Relaxed structures from a DFT study of Ru(C2H5)Cp(CO)2 adsorbed on Ru(0001) precovered with 5.0 C2H5 per nm²

They can include metastable forms and reference structures, such as a clean host or a free molecule. Learned potentials proposed many of the starting structures, and made any amorphous part.

A slab (C16H40Ru100), relaxed in rev-vdW-DF2 with the first 50 atoms held:
156
Lattice="13.5531 0 0 -6.7765 11.7373 0 0 0 25" pbc="T T F"
Ru 0 1.565 6
Ru 2.711 1.565 6
Ru 5.421 1.565 6
Ru 8.132 1.565 6
Ru 10.842 1.565 6
Ru -1.355 3.912 6
Ru 1.355 3.912 6
Ru 4.066 3.912 6
Ru 6.777 3.912 6
Ru 9.487 3.912 6
Ru -2.711 6.26 6
Ru 0 6.26 6
Ru 2.711 6.26 6
Ru 5.421 6.26 6
Ru 8.132 6.26 6
Ru -4.066 8.607 6
Ru -1.355 8.607 6
Ru 1.355 8.607 6
Ru 4.066 8.607 6
Ru 6.776 8.607 6
Ru -5.421 10.955 6
Ru -2.711 10.955 6
Ru 0 10.955 6
Ru 2.711 10.955 6
Ru 5.421 10.955 6
Ru 1.355 0.782 8.138
Ru 4.066 0.782 8.138
Ru 6.777 0.782 8.138
Ru 9.487 0.782 8.138
Ru 12.198 0.782 8.138
Ru 0 3.13 8.138
Ru 2.711 3.13 8.138
Ru 5.421 3.13 8.138
Ru 8.132 3.13 8.138
Ru 10.843 3.13 8.138
Ru -1.355 5.477 8.138
Ru 1.355 5.477 8.138
Ru 4.066 5.477 8.138
Ru 6.777 5.477 8.138
Ru 9.487 5.477 8.138
Ru -2.711 7.825 8.138
Ru 0 7.825 8.138
Ru 2.711 7.825 8.138
Ru 5.421 7.825 8.138
Ru 8.132 7.825 8.138
Ru -4.066 10.172 8.138
Ru -1.355 10.172 8.138
Ru 1.355 10.172 8.138
Ru 4.066 10.172 8.138
Ru 6.777 10.172 8.138
Ru 0.017 1.553 10.26
Ru 2.699 1.56 10.269
Ru 5.425 1.578 10.275
Ru 8.149 1.561 10.277
Ru 10.828 1.57 10.267
Ru -1.374 3.916 10.255
Ru 1.364 3.915 10.278
Ru 4.069 3.922 10.272
Ru 6.765 3.916 10.266
Ru 9.49 3.923 10.263
Ru -2.707 6.249 10.271
Ru -0.01 6.247 10.275
Ru 2.724 6.259 10.281
Ru 5.42 6.257 10.272
Ru 8.129 6.27 10.274
Ru -4.078 8.609 10.264
Ru -1.346 8.621 10.282
Ru 1.365 8.612 10.298
Ru 4.065 8.608 10.262
Ru 6.768 8.61 10.258
Ru -5.432 10.949 10.252
Ru -2.7 10.94 10.261
Ru -0.003 10.948 10.291
Ru 2.724 10.947 10.288
Ru 5.423 10.942 10.285
Ru 4.066 0.747 12.3
Ru 6.773 0.825 12.344
Ru 9.491 0.783 12.321
Ru 12.203 0.792 12.314
Ru 2.722 3.087 12.347
Ru 8.174 3.141 12.33
Ru -0.023 3.152 12.298
Ru 1.385 5.479 12.321
Ru 6.782 5.51 12.316
Ru 9.503 5.453 12.319
Ru 0.009 7.771 12.338
Ru 2.739 7.828 12.332
Ru 5.464 7.832 12.319
Ru -2.762 7.862 12.321
Ru -4.082 10.2 12.304
Ru 6.815 10.174 12.327
Ru 1.414 0.818 12.391
Ru 5.503 3.105 12.373
Ru 10.906 3.093 12.384
Ru -1.313 5.524 12.395
Ru 4.1 5.473 12.405
Ru 8.184 7.803 12.406
Ru -1.306 10.16 12.425
Ru 1.374 10.18 12.355
Ru 4.107 10.175 12.428
C 12.032 2.425 14.098
H 12.291 1.308 14.222
C 6.292 2.275 14.241
H -0.49 2.916 14.223
H 6.553 1.158 14.303
C 2.035 1.69 14.275
H 2.441 2.773 14.286
C -0.663 6.38 14.275
H -0.338 7.484 14.255
C -4.252 7.728 14.267
H -3.13 7.98 14.264
H 8.354 3.168 14.416
H 1.24 10.627 14.396
H 3.97 0.637 14.497
H 1.349 5.436 14.494
C 4.169 5.494 14.562
H 9.492 5.543 14.582
C -0.934 10.143 14.566
C 4.145 10.442 14.576
H 5.35 2.307 14.816
H 2.991 7.337 14.782
H -4.651 8.612 14.799
H 3.684 11.424 14.801
H 1.104 1.815 14.854
H 3.426 4.766 14.93
H 5.158 5.116 14.871
H -1.592 6.462 14.865
H 4.751 7.565 14.907
H -1.371 11.081 14.937
C 7.391 3.028 14.987
H -1.537 9.327 14.999
H 3.442 9.681 14.952
C 0.514 10.035 15.033
H 6.22 11.066 14.95
C 3.029 0.842 15.061
C 0.41 5.637 15.071
C 9.128 6.463 15.105
H 0.884 9.002 15.078
H 5.948 9.33 15.141
C 3.93 6.871 15.159
H 7.058 4.035 15.275
H 8.066 6.292 15.335
C 5.485 10.318 15.299
H -4.171 11.591 15.295
H 10.328 2.23 15.444
C 11.279 2.779 15.394
H 11.052 3.854 15.434
H 0.049 4.658 15.415
H 7.714 2.487 15.897
H 3.35 1.327 16.004
H 0.744 6.214 15.954
H 0.674 10.489 16.032
H 9.691 6.51 16.058
H 11.871 2.515 16.289
H 3.845 6.848 16.265
H 5.37 10.456 16.393

A slab (C16H40Ru100), relaxed in rev-vdW-DF2 with the first 50 atoms held:
156
Lattice="13.5531 0 0 -6.7765 11.7373 0 0 0 25" pbc="T T F"
Ru 0 1.565 6
Ru 2.711 1.565 6
Ru 5.421 1.565 6
Ru 8.132 1.565 6
Ru 10.842 1.565 6
Ru -1.355 3.912 6
Ru 1.355 3.912 6
Ru 4.066 3.912 6
Ru 6.777 3.912 6
Ru 9.487 3.912 6
Ru -2.711 6.26 6
Ru 0 6.26 6
Ru 2.711 6.26 6
Ru 5.421 6.26 6
Ru 8.132 6.26 6
Ru -4.066 8.607 6
Ru -1.355 8.607 6
Ru 1.355 8.607 6
Ru 4.066 8.607 6
Ru 6.776 8.607 6
Ru -5.421 10.955 6
Ru -2.711 10.955 6
Ru 0 10.955 6
Ru 2.711 10.955 6
Ru 5.421 10.955 6
Ru 1.355 0.782 8.138
Ru 4.066 0.782 8.138
Ru 6.777 0.782 8.138
Ru 9.487 0.782 8.138
Ru 12.198 0.782 8.138
Ru 0 3.13 8.138
Ru 2.711 3.13 8.138
Ru 5.421 3.13 8.138
Ru 8.132 3.13 8.138
Ru 10.843 3.13 8.138
Ru -1.355 5.477 8.138
Ru 1.355 5.477 8.138
Ru 4.066 5.477 8.138
Ru 6.777 5.477 8.138
Ru 9.487 5.477 8.138
Ru -2.711 7.825 8.138
Ru 0 7.825 8.138
Ru 2.711 7.825 8.138
Ru 5.421 7.825 8.138
Ru 8.132 7.825 8.138
Ru -4.066 10.172 8.138
Ru -1.355 10.172 8.138
Ru 1.355 10.172 8.138
Ru 4.066 10.172 8.138
Ru 6.777 10.172 8.138
Ru 8.147 1.559 10.221
Ru 0.008 1.566 10.25
Ru 2.694 1.569 10.29
Ru 5.449 1.569 10.282
Ru 10.826 1.561 10.28
Ru -1.369 3.913 10.261
Ru 1.347 3.916 10.288
Ru 4.067 3.929 10.255
Ru 6.782 3.889 10.272
Ru 9.485 3.902 10.259
Ru -0.001 6.245 10.282
Ru -2.707 6.252 10.288
Ru 2.706 6.257 10.274
Ru 5.405 6.262 10.273
Ru 8.145 6.275 10.255
Ru -4.064 8.609 10.297
Ru -1.358 8.613 10.271
Ru 1.35 8.604 10.271
Ru 4.069 8.611 10.277
Ru 6.791 8.594 10.257
Ru -2.715 10.949 10.264
Ru -5.422 10.976 10.286
Ru 0.005 10.961 10.282
Ru 2.721 10.964 10.282
Ru 5.423 10.95 10.254
Ru 4.091 0.788 12.304
Ru 9.433 0.827 12.339
Ru 12.174 0.771 12.325
Ru -0.01 3.151 12.348
Ru 2.712 3.163 12.344
Ru 5.407 3.152 12.349
Ru 9.478 5.444 12.343
Ru 1.355 5.472 12.334
Ru 6.799 5.458 12.308
Ru -0.005 7.791 12.342
Ru 2.728 7.806 12.339
Ru 5.437 7.798 12.344
Ru 6.752 10.135 12.316
Ru -4.097 10.189 12.349
Ru -1.351 10.206 12.339
Ru 1.397 10.178 12.345
Ru 1.383 0.746 12.394
Ru 6.752 0.745 12.387
Ru 10.911 3.067 12.393
Ru 8.152 3.168 12.389
Ru 4.05 5.431 12.389
Ru -1.345 5.555 12.392
Ru -2.716 7.812 12.35
Ru 8.092 7.854 12.38
Ru 3.994 10.155 12.367
C 5.604 0.005 14.085
C 12.083 2.325 14.069
C 4.076 4.08 14.091
C 8.092 4.554 14.063
H 7.236 5.351 14.15
C -1.324 6.937 14.083
C 6.906 8.478 14.097
C 2.835 9.495 14.098
H 4.576 0.481 14.242
H 12.376 1.191 14.155
H -0.434 2.825 14.239
H 3.177 3.369 14.241
H 4.972 3.351 14.236
H 9.027 5.23 14.226
H -2.224 7.656 14.237
H -0.427 7.676 14.209
H 5.857 7.997 14.243
H 6.652 9.593 14.223
H 1.74 9.855 14.234
H -1.434 10.603 14.197
H 2.716 8.363 14.273
C 1.734 0.018 14.4
H -4.355 10.85 14.429
H -6.021 11.35 14.711
H 3.196 1.415 15.296
H 3.59 11.119 15.344
C 6.366 0.296 15.39
H 10.461 1.861 15.426
C 11.332 2.531 15.395
C 7.93 3.802 15.396
C 4.084 4.933 15.374
H -0.447 5.417 15.391
H 3.188 5.569 15.411
H 4.964 5.593 15.398
C -1.285 6.129 15.392
C 7.655 8.121 15.395
H -4.926 8.634 15.427
H 4.582 9.649 15.413
C 3.548 10.02 15.358
H 0.575 11.546 15.382
C 2.194 1.002 15.481
H 6.534 1.374 15.505
H 1.503 1.859 15.538
H 8.614 2.949 15.467
H 6.904 3.417 15.473
H 10.968 3.56 15.5
H -2.218 5.561 15.509
H 7.85 7.04 15.455
H 11.975 2.302 16.264
H 4.099 4.3 16.281
H 8.106 4.466 16.263
H -1.179 6.792 16.27
H 7.078 8.414 16.291
H 3.024 9.703 16.278
H -0.971 11.673 16.272
H 2.212 0.518 16.476

A slab (C16H40Ru100), relaxed in rev-vdW-DF2 with the first 50 atoms held:
156
Lattice="13.5531 0 0 -6.7765 11.7373 0 0 0 25" pbc="T T F"
Ru 0 1.565 6
Ru 2.711 1.565 6
Ru 5.421 1.565 6
Ru 8.132 1.565 6
Ru 10.842 1.565 6
Ru -1.355 3.912 6
Ru 1.355 3.912 6
Ru 4.066 3.912 6
Ru 6.777 3.912 6
Ru 9.487 3.912 6
Ru -2.711 6.26 6
Ru 0 6.26 6
Ru 2.711 6.26 6
Ru 5.421 6.26 6
Ru 8.132 6.26 6
Ru -4.066 8.607 6
Ru -1.355 8.607 6
Ru 1.355 8.607 6
Ru 4.066 8.607 6
Ru 6.776 8.607 6
Ru -5.421 10.955 6
Ru -2.711 10.955 6
Ru 0 10.955 6
Ru 2.711 10.955 6
Ru 5.421 10.955 6
Ru 1.355 0.782 8.138
Ru 4.066 0.782 8.138
Ru 6.777 0.782 8.138
Ru 9.487 0.782 8.138
Ru 12.198 0.782 8.138
Ru 0 3.13 8.138
Ru 2.711 3.13 8.138
Ru 5.421 3.13 8.138
Ru 8.132 3.13 8.138
Ru 10.843 3.13 8.138
Ru -1.355 5.477 8.138
Ru 1.355 5.477 8.138
Ru 4.066 5.477 8.138
Ru 6.777 5.477 8.138
Ru 9.487 5.477 8.138
Ru -2.711 7.825 8.138
Ru 0 7.825 8.138
Ru 2.711 7.825 8.138
Ru 5.421 7.825 8.138
Ru 8.132 7.825 8.138
Ru -4.066 10.172 8.138
Ru -1.355 10.172 8.138
Ru 1.355 10.172 8.138
Ru 4.066 10.172 8.138
Ru 6.777 10.172 8.138
Ru -4.064 8.62 10.249
Ru 0.016 1.554 10.261
Ru 2.696 1.557 10.271
Ru 5.42 1.579 10.282
Ru 8.149 1.563 10.28
Ru 10.827 1.569 10.266
Ru -1.373 3.914 10.253
Ru 1.361 3.915 10.277
Ru 4.069 3.921 10.273
Ru 6.759 3.914 10.282
Ru 9.486 3.923 10.258
Ru -0.008 6.242 10.277
Ru -2.709 6.252 10.272
Ru 2.722 6.256 10.279
Ru 5.417 6.252 10.271
Ru 8.139 6.278 10.269
Ru -1.35 8.62 10.264
Ru 1.364 8.615 10.293
Ru 4.063 8.61 10.261
Ru 6.783 8.612 10.276
Ru -2.703 10.944 10.262
Ru -0.003 10.947 10.287
Ru 2.722 10.947 10.29
Ru 5.422 10.94 10.284
Ru -5.427 10.95 10.256
Ru 4.055 0.741 12.303
Ru 6.772 0.821 12.342
Ru 9.486 0.784 12.324
Ru 12.201 0.794 12.313
Ru 2.718 3.085 12.348
Ru 8.177 3.135 12.327
Ru -0.022 3.161 12.304
Ru 1.384 5.477 12.314
Ru 6.814 5.518 12.341
Ru 9.533 5.469 12.321
Ru -0.005 7.771 12.33
Ru 2.722 7.822 12.332
Ru -2.748 7.859 12.296
Ru 5.409 7.862 12.3
Ru -4.084 10.141 12.32
Ru 6.817 10.172 12.335
Ru 1.402 0.816 12.388
Ru 5.489 3.09 12.383
Ru 10.901 3.096 12.381
Ru -1.334 5.535 12.4
Ru 4.075 5.474 12.401
Ru 8.127 7.783 12.412
Ru -1.324 10.148 12.421
Ru 1.364 10.184 12.353
Ru 4.097 10.184 12.428
C 12.02 2.423 14.098
H 12.296 1.309 14.215
C 6.271 2.237 14.245
H -0.513 2.93 14.238
H -0.334 7.542 14.22
H 6.542 1.119 14.285
C 2.025 1.675 14.273
H 2.439 2.753 14.289
H 6.887 5.884 14.259
C -0.79 6.483 14.267
C 7.617 6.78 14.269
H 8.296 3.211 14.439
H 1.177 10.63 14.409
H 3.954 0.606 14.476
C 3.983 5.511 14.558
H 9.461 5.596 14.602
C -0.987 10.117 14.563
C 4.059 10.507 14.568
H 1.102 5.431 14.689
H 2.841 7.382 14.703
H 5.33 2.241 14.821
H -1.742 6.709 14.783
H 7.009 7.523 14.813
H 3.601 11.496 14.772
H 1.096 1.802 14.853
H 3.188 4.817 14.879
H 4.93 5.088 14.935
H 4.592 7.577 14.943
H 3.337 9.759 14.934
H -1.447 11.041 14.939
C 3.017 0.813 15.047
C 7.36 2.978 15.02
H -1.586 9.284 14.968
C 0.457 10.032 15.046
H 6.135 11.102 14.998
C 8.816 6.351 15.116
C 3.747 6.896 15.139
H 0.844 9.004 15.096
C 0.146 5.698 15.188
H 5.82 9.378 15.211
H -4.094 7.214 15.341
C 5.373 10.377 15.336
H -4.187 11.562 15.273
H 10.3 2.174 15.412
C 11.237 2.747 15.384
H 10.979 3.815 15.429
H 6.987 3.942 15.391
H -0.312 4.754 15.515
H 7.724 2.385 15.88
H 3.349 1.288 15.99
H 0.6 10.489 16.045
H 8.507 5.884 16.072
H 0.415 6.277 16.092
H 3.584 6.879 16.236
H 11.821 2.492 16.287
H 5.224 10.536 16.422

A slab (C16H40Ru100), relaxed in rev-vdW-DF2 with the first 50 atoms held:
156
Lattice="13.5531 0 0 -6.7765 11.7373 0 0 0 25" pbc="T T F"
Ru 0 1.565 6
Ru 2.711 1.565 6
Ru 5.421 1.565 6
Ru 8.132 1.565 6
Ru 10.842 1.565 6
Ru -1.355 3.912 6
Ru 1.355 3.912 6
Ru 4.066 3.912 6
Ru 6.777 3.912 6
Ru 9.487 3.912 6
Ru -2.711 6.26 6
Ru 0 6.26 6
Ru 2.711 6.26 6
Ru 5.421 6.26 6
Ru 8.132 6.26 6
Ru -4.066 8.607 6
Ru -1.355 8.607 6
Ru 1.355 8.607 6
Ru 4.066 8.607 6
Ru 6.776 8.607 6
Ru -5.421 10.955 6
Ru -2.711 10.955 6
Ru 0 10.955 6
Ru 2.711 10.955 6
Ru 5.421 10.955 6
Ru 1.355 0.782 8.138
Ru 4.066 0.782 8.138
Ru 6.777 0.782 8.138
Ru 9.487 0.782 8.138
Ru 12.198 0.782 8.138
Ru 0 3.13 8.138
Ru 2.711 3.13 8.138
Ru 5.421 3.13 8.138
Ru 8.132 3.13 8.138
Ru 10.843 3.13 8.138
Ru -1.355 5.477 8.138
Ru 1.355 5.477 8.138
Ru 4.066 5.477 8.138
Ru 6.777 5.477 8.138
Ru 9.487 5.477 8.138
Ru -2.711 7.825 8.138
Ru 0 7.825 8.138
Ru 2.711 7.825 8.138
Ru 5.421 7.825 8.138
Ru 8.132 7.825 8.138
Ru -4.066 10.172 8.138
Ru -1.355 10.172 8.138
Ru 1.355 10.172 8.138
Ru 4.066 10.172 8.138
Ru 6.777 10.172 8.138
Ru 0.016 1.555 10.259
Ru 2.694 1.56 10.271
Ru 5.434 1.576 10.281
Ru 8.141 1.564 10.258
Ru 10.824 1.57 10.271
Ru -1.378 3.927 10.255
Ru 1.363 3.921 10.271
Ru 4.069 3.925 10.284
Ru 6.775 3.898 10.267
Ru 9.475 3.908 10.258
Ru -2.706 6.255 10.288
Ru -0.012 6.252 10.273
Ru 2.719 6.264 10.271
Ru 5.415 6.267 10.28
Ru 8.138 6.279 10.263
Ru -4.075 8.605 10.273
Ru -1.356 8.617 10.272
Ru 1.363 8.61 10.28
Ru 4.067 8.61 10.261
Ru 6.779 8.604 10.278
Ru -2.703 10.945 10.271
Ru -0.011 10.948 10.265
Ru 5.421 10.947 10.285
Ru -5.426 10.958 10.255
Ru 2.724 10.954 10.283
Ru 4.068 0.792 12.303
Ru 9.473 0.818 12.324
Ru 12.197 0.801 12.316
Ru 2.722 3.097 12.343
Ru 5.426 3.12 12.325
Ru -0.03 3.16 12.291
Ru 9.514 5.448 12.332
Ru 1.382 5.495 12.324
Ru 6.801 5.478 12.317
Ru 0.012 7.792 12.347
Ru 2.743 7.835 12.316
Ru 5.424 7.841 12.327
Ru -2.721 7.885 12.331
Ru -4.053 10.191 12.308
Ru 1.386 10.165 12.332
Ru 6.8 10.194 12.324
Ru 1.42 0.821 12.399
Ru 6.792 0.777 12.366
Ru 10.905 3.091 12.383
Ru 8.133 3.187 12.388
Ru -1.308 5.54 12.404
Ru 4.086 5.473 12.403
Ru 8.166 7.861 12.401
Ru -1.303 10.223 12.406
Ru 4.094 10.182 12.416
C 12.078 2.441 14.081
C 8.049 4.514 14.102
H 12.332 1.323 14.218
H -0.433 2.926 14.186
H 7.255 5.356 14.193
H 6.515 0.474 14.274
C 2.034 1.692 14.289
H 2.325 2.807 14.293
H 9.012 5.1 14.299
C -0.564 6.417 14.253
H -0.285 7.542 14.255
C -0.528 11.081 14.251
H 1.489 5.526 14.417
H 1.505 10.102 14.382
C 8.46 8.165 14.521
H -2.882 8.27 14.481
H 4.095 0.98 14.558
C 4.241 5.262 14.551
C 4.184 10.426 14.566
H 8.225 9.223 14.734
H 6.334 10.882 14.742
H 5.101 4.608 14.783
H 3.752 11.416 14.811
H 1.09 1.724 14.86
H 3.351 4.72 14.909
H -1.478 6.458 14.867
H 5.255 7.163 14.924
H -1.442 11.09 14.867
C 0.55 5.696 15.009
H 7.676 7.567 15.02
H 3.489 9.672 14.972
C 0.594 10.359 14.992
C 3.112 0.961 15.083
H 3.495 7.236 15.127
C -3.722 7.83 15.09
H -3.548 6.747 15.162
H 5.893 9.214 15.17
C 5.55 10.257 15.221
H 6.783 3.236 15.329
C 4.378 6.592 15.283
H -3.931 11.644 15.254
H 8.499 2.822 15.423
C 11.373 2.819 15.395
C 7.797 3.662 15.361
H 11.088 3.881 15.402
H 0.225 4.707 15.363
H 0.245 9.4 15.403
H 10.46 2.22 15.514
H 1.007 10.973 15.815
H 0.902 6.281 15.88
H 3.305 1.443 16.062
H -3.564 8.265 16.098
H 12.019 2.626 16.27
H 7.89 4.266 16.282
H 5.536 10.544 16.292
H 4.505 6.454 16.376

A slab (C25H50O2Ru101), relaxed in rev-vdW-DF2 with the first 50 atoms held:
178
Lattice="13.5531 0 0 -6.7765 11.7373 0 0 0 30" pbc="T T F"
Ru 0 1.565 6
Ru 2.711 1.565 6
Ru 5.421 1.565 6
Ru 8.132 1.565 6
Ru 10.842 1.565 6
Ru -1.355 3.912 6
Ru 1.355 3.912 6
Ru 4.066 3.912 6
Ru 6.777 3.912 6
Ru 9.487 3.912 6
Ru -2.711 6.26 6
Ru 0 6.26 6
Ru 2.711 6.26 6
Ru 5.421 6.26 6
Ru 8.132 6.26 6
Ru -4.066 8.607 6
Ru -1.355 8.607 6
Ru 1.355 8.607 6
Ru 4.066 8.607 6
Ru 6.776 8.607 6
Ru -5.421 10.955 6
Ru -2.711 10.955 6
Ru 0 10.955 6
Ru 2.711 10.955 6
Ru 5.421 10.955 6
Ru 1.355 0.782 8.138
Ru 4.066 0.782 8.138
Ru 6.777 0.782 8.138
Ru 9.487 0.782 8.138
Ru 12.198 0.782 8.138
Ru 0 3.13 8.138
Ru 2.711 3.13 8.138
Ru 5.421 3.13 8.138
Ru 8.132 3.13 8.138
Ru 10.843 3.13 8.138
Ru -1.355 5.477 8.138
Ru 1.355 5.477 8.138
Ru 4.066 5.477 8.138
Ru 6.777 5.477 8.138
Ru 9.487 5.477 8.138
Ru -2.711 7.825 8.138
Ru 0 7.825 8.138
Ru 2.711 7.825 8.138
Ru 5.421 7.825 8.138
Ru 8.132 7.825 8.138
Ru -4.066 10.172 8.138
Ru -1.355 10.172 8.138
Ru 1.355 10.172 8.138
Ru 4.066 10.172 8.138
Ru 6.777 10.172 8.138
Ru 5.428 10.958 10.248
Ru 0.009 1.536 10.301
Ru 2.706 1.536 10.28
Ru 10.854 1.54 10.262
Ru 5.415 1.571 10.29
Ru 8.13 1.587 10.255
Ru -1.344 3.924 10.258
Ru 1.35 3.912 10.257
Ru 4.061 3.927 10.267
Ru 6.775 3.914 10.261
Ru 9.475 3.917 10.265
Ru 0.009 6.248 10.258
Ru -2.694 6.259 10.264
Ru 2.714 6.251 10.274
Ru 5.416 6.269 10.262
Ru 8.146 6.269 10.273
Ru -4.061 8.613 10.251
Ru -1.347 8.613 10.294
Ru 1.343 8.618 10.279
Ru 4.081 8.599 10.255
Ru 6.789 8.594 10.279
Ru -5.4 10.96 10.273
Ru -2.725 10.972 10.274
Ru -0.002 10.951 10.288
Ru 2.691 10.952 10.278
Ru 6.771 0.783 12.311
Ru 9.444 0.796 12.315
Ru -0.004 3.14 12.312
Ru 5.423 3.143 12.326
Ru 10.856 3.086 12.279
Ru 2.695 3.194 12.31
Ru 6.815 5.486 12.307
Ru 9.538 5.475 12.341
Ru -2.731 7.848 12.313
Ru 2.737 7.841 12.302
Ru -1.393 10.184 12.342
Ru 4.066 10.2 12.293
Ru 6.747 10.182 12.335
Ru 4.096 0.785 12.422
Ru 12.182 0.846 12.371
Ru 8.138 3.105 12.36
Ru 4.101 5.444 12.379
Ru -1.425 5.495 12.378
Ru 1.32 5.517 12.359
Ru -0.018 7.785 12.352
Ru 8.105 7.759 12.371
Ru 5.378 7.879 12.434
Ru -4.057 10.109 12.449
Ru 1.314 10.169 12.427
Ru 1.352 0.781 12.509
C 2.723 1.663 13.892
C -5.371 10.683 13.961
C 7.168 6.964 14.134
C 4.174 8.755 14.074
H 4.022 9.933 14.081
H 9.044 1.152 14.216
C 8.302 2.028 14.2
C 11.967 2.003 14.179
H 11.144 2.802 14.207
H 9.865 5.342 14.246
H 6.953 5.82 14.161
H 3.091 8.386 14.156
H 5.167 3.047 14.338
C -2.547 5.563 14.254
C 1.078 6.287 14.325
H 0.376 7.182 14.336
H 6.147 7.405 14.27
H 7.328 1.507 14.39
O 2.645 2.826 14.393
O 7.123 10.19 14.444
H -0.675 2.598 14.457
C 4.291 5.126 14.506
H 2.046 6.721 14.621
H -2.842 7.703 14.625
C 1.341 10.393 14.628
H -1.389 9.822 14.662
H -2.201 4.678 14.809
H 3.26 5 14.844
H 2.33 10.837 14.825
H 0.621 11.204 14.797
Ru -3.869 11.661 14.846
H 4.675 6.065 14.921
C 5.151 3.974 14.998
C -2.365 6.817 15.102
H 5.791 0.719 15.217
H 0.579 1.189 15.178
H 6.196 4.264 15.153
H -0.312 4.832 15.223
H 10.578 0.706 15.267
C 11.614 1.06 15.348
H -1.308 7.058 15.256
H 12.256 0.171 15.357
H 9.646 3.249 15.436
C 0.65 5.316 15.426
C -1.963 10.437 15.363
C 8.636 2.817 15.475
H 1.395 4.514 15.524
C 7.858 7.171 15.487
C 4.669 8.648 15.532
H 7.937 3.651 15.618
H 8.755 6.549 15.574
H 8.137 8.226 15.613
H 0.116 8.829 15.594
H 5.683 9.051 15.632
C 5.054 0.074 15.681
H 1.849 8.532 15.702
C 1.09 9.326 15.692
H 4.768 3.544 15.943
H 4.657 7.607 15.887
C 1.203 0.768 15.966
H -2.824 6.713 16.104
H -3.433 8.964 16.213
H 4.007 9.223 16.202
C -3.017 9.964 16.203
H 11.72 1.573 16.322
H 7.181 6.899 16.318
H 8.581 2.172 16.37
H 0.579 5.829 16.405
H -6.09 11.623 16.366
C 4.122 0.467 16.67
H 2.045 2.654 16.679
H 1.106 9.793 16.696
C 1.433 1.817 17.04
C -3.459 11.051 16.991
H 4.05 1.451 17.122
H 0.457 2.242 17.339
H -4.245 11.008 17.739
H 1.893 1.417 17.956
